Relaxed structures from a DFT study of gaseous MoCl2(PMe3)2; name: dichlorobis(trimethylphosphine)molybdenum

They can include metastable forms and fragments. An ion may have rearranged or come apart. Learned potentials proposed many of the starting structures.

The neutral form of MoCl2(PMe3)2 (6 C, 2 Cl, 18 H, 1 Mo and 2 P atoms, quintet), relaxed in ωB97X-D3(BJ):
29
pbc="F F F"
Mo -0.002 0 0.001
Cl -0.735 0.096 -2.281
Cl 0.728 -0.097 2.285
C 0.766 -3.231 -1.501
P -0.247 -2.508 -0.175
C -1.934 -3.027 -0.612
C 0.161 -3.497 1.291
H 0.577 -4.31 -1.61
H 0.524 -2.711 -2.439
H 1.83 -3.069 -1.277
H -2.227 -2.504 -1.533
H -1.995 -4.116 -0.763
H -2.626 -2.732 0.191
H 1.205 -3.298 1.575
H -0.472 -3.17 2.129
H 0.02 -4.573 1.11
C -0.15 3.496 -1.295
P 0.247 2.509 0.175
C -0.773 3.234 1.493
C 1.932 3.025 0.622
H -0.009 4.573 -1.114
H 0.49 3.169 -2.127
H -1.191 3.298 -1.587
H -1.837 3.073 1.262
H -0.539 2.715 2.434
H -0.584 4.313 1.602
H 1.994 4.114 0.773
H 2.217 2.502 1.546
H 2.628 2.728 -0.176

The cation of MoCl2(PMe3)2 (6 C, 2 Cl, 18 H, 1 Mo and 2 P atoms, charge +1, quartet), relaxed in ωB97X-D3(BJ):
29
pbc="F F F"
Mo 0.938 1.395 0.523
Cl 1.914 0.535 2.434
Cl 0.399 2.916 -1.129
C -1.747 1.631 2.56
P -1.278 0.667 1.104
C -1.419 -1.068 1.581
C -2.547 0.981 -0.14
H -1.049 1.416 3.381
H -1.706 2.705 2.324
H -2.772 1.375 2.87
H -0.658 -1.297 2.34
H -2.421 -1.264 1.991
H -1.266 -1.716 0.707
H -2.333 0.414 -1.055
H -2.545 2.051 -0.391
H -3.536 0.69 0.246
C 2.925 0.156 -1.919
P 1.466 -0.389 -1
C 1.913 -1.956 -0.225
C 0.201 -0.75 -2.236
H 3.249 -0.631 -2.617
H 3.748 0.371 -1.22
H 2.682 1.069 -2.481
H 2.746 -1.786 0.471
H 1.064 -2.353 0.347
H 2.21 -2.688 -0.992
H -0.676 -1.21 -1.758
H -0.101 0.185 -2.729
H 0.599 -1.451 -2.986

The anion of MoCl2(PMe3)2 (6 C, 2 Cl, 18 H, 1 Mo and 2 P atoms, charge -1, doublet), relaxed in ωB97X-D3(BJ):
29
pbc="F F F"
Mo 1.182 1.101 1.061
Cl 1.984 -0.761 2.443
Cl 1.39 3.497 0.931
C -2.092 0.563 -0.427
P -1.004 0.603 1.071
C -2.023 1.798 2.055
C -1.585 -0.956 1.882
H -1.994 1.527 -0.948
H -1.778 -0.233 -1.116
H -3.149 0.399 -0.159
H -1.891 2.8 1.62
H -3.096 1.539 2.085
H -1.626 1.824 3.081
H -1.153 -0.988 2.893
H -1.19 -1.825 1.337
H -2.685 -1.024 1.94
C 0.928 0.429 -2.437
P 1.395 -0.231 -0.783
C 3.142 -0.707 -1.154
C 0.67 -1.925 -0.871
H 1.159 -0.281 -3.249
H 1.484 1.365 -2.595
H -0.143 0.67 -2.453
H 3.732 0.211 -1.297
H 3.537 -1.233 -0.271
H 3.241 -1.35 -2.045
H 0.98 -2.453 0.043
H -0.427 -1.873 -0.882
H 1.013 -2.482 -1.758
